Relaxed structures: Im-3m Li(110) on C2/m CuAl(11-2)

6 cells of Li(110) on 1 of CuAl(11-2), with [1-1-1] along [1-10]; the film is strained by +4.7% and +0.3% in the plane and −1.5% along its normal. The learned potential PET-MAD placed the film on the substrate, for up to three pairs of terminations. DFT then relaxed up to 6 Å on each side of the interface, with the rest of the substrate held and the rest of the film rigid, and the same atoms of each slab alone.

The interface (Al25Cu25Li30), relaxed in r2SCAN+rVV10:
80
Lattice="6.3022 0 0 0.0101 8.5358 0 0 0 35.84" pbc="T T F"
Cu 1.863 1.138 6.928
Al 1.709 3.488 7.307
Al 1.257 7.365 7.264
Al 3.765 8.29 7.26
Cu 3.208 5.741 7.365
Cu 3.946 2.247 7.639
Al 5.293 4.324 7.715
Al 6.083 1.038 8.06
Cu 5.335 6.806 8.203
Cu 1.04 5.389 8.675
Cu 3.118 4.082 9.31
Al 2.361 1.5 9.399
Al 3.103 6.582 9.668
Cu 4.489 0.141 9.805
Al 4.886 2.647 9.968
Cu 5.31 5.143 10.177
Al 0.384 7.286 10.227
Al 1.127 3.74 10.63
Cu 0.33 1.224 10.714
Cu 2.393 8.35 11.26
Al 3.638 4.455 11.811
Cu 4.432 6.975 11.782
Al 4.406 0.922 12.2
Cu 5.765 3.048 12.323
Al 6.196 5.558 12.486
Cu 0.324 8.068 12.649
Al 1.673 1.658 12.773
Cu 1.668 4.144 13.189
Al 2.45 6.661 13.162
Cu 3.692 2.754 13.739
Cu 5.712 1.338 14.312
Al 4.934 7.397 14.33
Al 5.705 3.818 14.749
Cu 0.764 5.97 14.82
Al 1.211 8.466 15.018
Cu 1.606 2.424 15.177
Al 2.993 4.519 15.367
Al 3.73 1.099 15.716
Cu 2.958 7.022 15.691
Cu 5.03 5.734 16.237
Cu 0.77 4.296 16.783
Al 6.273 1.606 16.895
Al 0.797 6.73 17.293
Cu 2.077 0.32 17.401
Al 2.38 2.81 17.698
Cu 2.961 5.369 17.727
Al 4.896 3.793 17.765
Al 4.23 7.594 17.768
Cu 4.275 1.426 18.263
Cu 6.301 8.444 18.827
Li 1.111 4.606 19.363
Li 5.179 5.937 19.401
Li 6.232 2.348 19.61
Li 2.147 7.038 19.591
Li 2.256 1.167 19.819
Li 3.558 3.745 19.989
Li 4.555 8.463 20.761
Li 0.849 8.321 21.862
Li 6.259 5.371 21.977
Li 3.14 5.747 22.03
Li 4.982 2.569 22.083
Li 1.77 2.804 22.099
Li 3.031 1.317 24.384
Li 6.182 1.317 24.384
Li 0.933 4.163 24.384
Li 4.084 4.163 24.384
Li 1.987 7.008 24.384
Li 5.138 7.008 24.384
Li 1.982 2.741 26.776
Li 5.133 2.741 26.776
Li 3.035 5.586 26.776
Li 6.187 5.586 26.776
Li 0.938 8.431 26.776
Li 4.089 8.431 26.776
Li 3.034 1.323 29.117
Li 6.185 1.323 29.117
Li 0.936 4.168 29.117
Li 4.087 4.168 29.117
Li 1.99 7.013 29.117
Li 5.141 7.013 29.117

The strained slab of Im-3m Li(110) alone (Li30), relaxed in r2SCAN+rVV10:
30
Lattice="6.3022 0 0 0.0101 8.5358 0 0 0 23.04" pbc="T T F"
Li 3.024 1.313 6.789
Li 6.175 1.313 6.789
Li 0.926 4.159 6.789
Li 4.077 4.159 6.789
Li 1.98 7.004 6.789
Li 5.131 7.004 6.789
Li 1.974 2.732 9.13
Li 5.125 2.732 9.13
Li 3.028 5.577 9.13
Li 6.179 5.577 9.13
Li 0.93 8.423 9.13
Li 4.082 8.423 9.13
Li 3.021 1.307 11.517
Li 6.172 1.307 11.517
Li 0.924 4.152 11.517
Li 4.075 4.152 11.517
Li 1.977 6.997 11.517
Li 5.128 6.997 11.517
Li 1.972 2.73 13.909
Li 5.123 2.73 13.909
Li 3.026 5.575 13.909
Li 6.177 5.575 13.909
Li 0.929 8.421 13.909
Li 4.08 8.421 13.909
Li 3.024 1.313 16.25
Li 6.175 1.313 16.25
Li 0.927 4.158 16.25
Li 4.078 4.158 16.25
Li 1.98 7.003 16.25
Li 5.131 7.003 16.25

The interface (Al25Cu25Li30), relaxed in r2SCAN+rVV10:
80
Lattice="6.3022 0 0 0.0101 8.5358 0 0 0 35.84" pbc="T T F"
Al 3.729 8.333 6.967
Cu 3.199 5.82 7.081
Al 1.278 7.46 7.167
Al 1.531 3.224 7.375
Cu 3.858 2.219 7.474
Al 5.266 4.297 7.465
Al 6.042 1.057 7.775
Cu 5.325 6.798 7.94
Cu 1.033 5.372 8.431
Al 2.221 1.096 8.906
Cu 3.146 4.152 9.015
Al 3.09 6.616 9.406
Cu 4.483 0.145 9.549
Al 4.819 2.637 9.752
Cu 5.314 5.143 9.937
Al 0.372 7.294 9.973
Al 1.15 3.696 10.359
Cu 0.32 1.233 10.458
Cu 2.389 8.354 11.038
Cu 4.427 6.976 11.527
Al 3.626 4.461 11.57
Al 4.406 0.922 11.944
Cu 5.765 3.048 12.068
Al 6.196 5.558 12.231
Cu 0.324 8.068 12.393
Al 1.673 1.658 12.517
Cu 1.668 4.144 12.934
Al 2.45 6.661 12.906
Cu 3.691 2.749 13.495
Cu 5.723 1.347 14.046
Al 4.932 7.401 14.074
Al 5.702 3.82 14.489
Cu 0.764 5.973 14.568
Al 1.205 8.464 14.774
Cu 1.611 2.425 14.925
Al 2.99 4.522 15.107
Cu 2.962 7.023 15.442
Al 3.749 1.098 15.45
Cu 5.023 5.726 15.983
Cu 0.758 4.29 16.516
Al 6.28 1.644 16.656
Al 0.787 6.722 17.046
Cu 2.094 0.345 17.113
Al 2.366 2.828 17.465
Cu 2.935 5.347 17.465
Al 4.26 7.577 17.517
Al 4.896 3.832 17.577
Cu 4.279 1.444 17.957
Cu 0.056 8.444 18.569
Cu 2.261 7.15 19.069
Li 1.055 4.848 19.163
Li 4.801 5.894 19.373
Li 6.134 2.44 19.5
Li 2.143 1.073 19.582
Li 3.476 3.534 19.795
Li 4.454 0.022 20.078
Li 0.456 7.25 21.167
Li 3.135 6.923 21.777
Li 5.359 4.447 21.905
Li 0.87 1.426 21.999
Li 1.944 4.216 22.006
Li 4.025 1.703 22.101
Li 2.079 0.13 24.337
Li 5.23 0.13 24.337
Li 3.133 2.976 24.337
Li 6.284 2.976 24.337
Li 1.036 5.821 24.337
Li 4.187 5.821 24.337
Li 1.031 1.553 26.729
Li 4.182 1.553 26.729
Li 2.084 4.399 26.729
Li 5.235 4.399 26.729
Li 3.138 7.244 26.729
Li 6.289 7.244 26.729
Li 2.082 0.136 29.07
Li 5.233 0.136 29.07
Li 3.136 2.981 29.07
Li 6.287 2.981 29.07
Li 1.039 5.826 29.07
Li 4.19 5.826 29.07

The interface (Al25Cu25Li30), relaxed in r2SCAN+rVV10:
80
Lattice="6.3022 0 0 0.0101 8.5358 0 0 0 35.84" pbc="T T F"
Cu 6.159 2.553 6.675
Cu 1.83 1.187 7.059
Al 1.92 3.657 7.214
Al 1.249 7.318 7.362
Al 3.72 8.312 7.419
Cu 3.179 5.827 7.503
Cu 3.994 2.217 7.769
Al 5.208 4.437 7.777
Al 6.101 0.803 8.326
Cu 5.325 6.84 8.354
Cu 1.034 5.375 8.839
Cu 3.105 4.062 9.42
Al 2.356 1.536 9.509
Al 3.083 6.561 9.836
Cu 4.448 0.136 9.984
Al 4.907 2.659 10.079
Cu 5.301 5.136 10.297
Al 0.378 7.273 10.387
Al 1.137 3.747 10.788
Cu 0.333 1.229 10.86
Cu 2.388 8.36 11.402
Cu 4.421 6.973 11.927
Al 3.638 4.455 11.954
Al 4.406 0.922 12.343
Cu 5.765 3.048 12.467
Al 6.196 5.558 12.63
Cu 0.324 8.068 12.792
Al 1.673 1.658 12.916
Al 2.462 6.644 13.322
Cu 1.664 4.132 13.361
Cu 3.699 2.762 13.875
Cu 5.728 1.343 14.433
Al 4.944 7.371 14.477
Al 5.716 3.809 14.928
Cu 0.781 5.942 15.004
Al 1.204 8.452 15.152
Cu 1.6 2.422 15.338
Al 2.989 4.508 15.513
Al 3.754 1.118 15.824
Cu 2.96 7.008 15.807
Cu 5.052 5.71 16.413
Al 6.248 1.581 17.037
Cu 0.752 4.317 17.045
Cu 2.073 0.38 17.449
Al 0.817 6.805 17.499
Al 2.367 2.807 17.831
Cu 2.969 5.4 17.834
Al 4.315 7.607 17.783
Al 4.854 3.756 17.961
Cu 4.253 1.409 18.378
Li 6.175 8.501 19.459
Li 0.254 2.617 19.703
Li 4.973 5.83 19.654
Li 1.433 5.219 19.776
Li 2.681 8.225 19.841
Li 3.545 3.149 20.227
Li 4.715 1.068 21.917
Li 0.492 6.965 22.145
Li 1.548 1.292 22.202
Li 5.623 4.085 22.162
Li 3.608 6.74 22.196
Li 2.294 4.114 22.454
Li 0.368 2.631 24.621
Li 3.519 2.631 24.621
Li 1.422 5.477 24.621
Li 4.573 5.477 24.621
Li 2.475 8.322 24.621
Li 5.627 8.322 24.621
Li 1.417 1.209 27.012
Li 4.568 1.209 27.012
Li 2.47 4.055 27.012
Li 5.622 4.055 27.012
Li 0.373 6.9 27.012
Li 3.524 6.9 27.012
Li 0.371 2.637 29.354
Li 3.522 2.637 29.354
Li 1.425 5.482 29.354
Li 4.576 5.482 29.354
Li 2.479 8.327 29.354
Li 5.63 8.327 29.354
